Relaxed structures from a DFT study of gaseous InF(OH)2; name: fluorodihydroxoindium

They can include metastable forms and fragments. An ion may have rearranged or come apart. Learned potentials proposed many of the starting structures.

The neutral form of InF(OH)2 (1 F, 2 H, 1 In and 2 O atoms, singlet), relaxed in ωB97X-D3(BJ):
6
pbc="F F F"
In -0.029 -0.002 -0.013
F -1.841 0.056 -0.745
O 0.149 -0.754 1.783
H -0.703 -1.027 2.138
O 1.387 0.706 -1.162
H 1.037 1.021 -2.001

The cation of InF(OH)2 (1 F, 2 H, 1 In and 2 O atoms, charge +1, doublet), relaxed in ωB97X-D3(BJ):
6
pbc="F F F"
In -0.242 0.243 -0.676
F -2.046 0.192 -1.168
O -0.687 -0.237 1.526
H -0.829 -1.098 1.978
O 1.638 0.323 -0.445
H 2.167 0.575 -1.214

The anion of InF(OH)2 (1 F, 2 H, 1 In and 2 O atoms, charge -1, doublet), relaxed in ωB97X-D3(BJ):
6
pbc="F F F"
In -0.354 -0.858 0.025
F 1.026 -1.368 -1.401
O -1.709 0.509 -0.735
H -1.483 1.345 -0.314
O 0.802 0.263 1.335
H 1.72 0.109 1.091
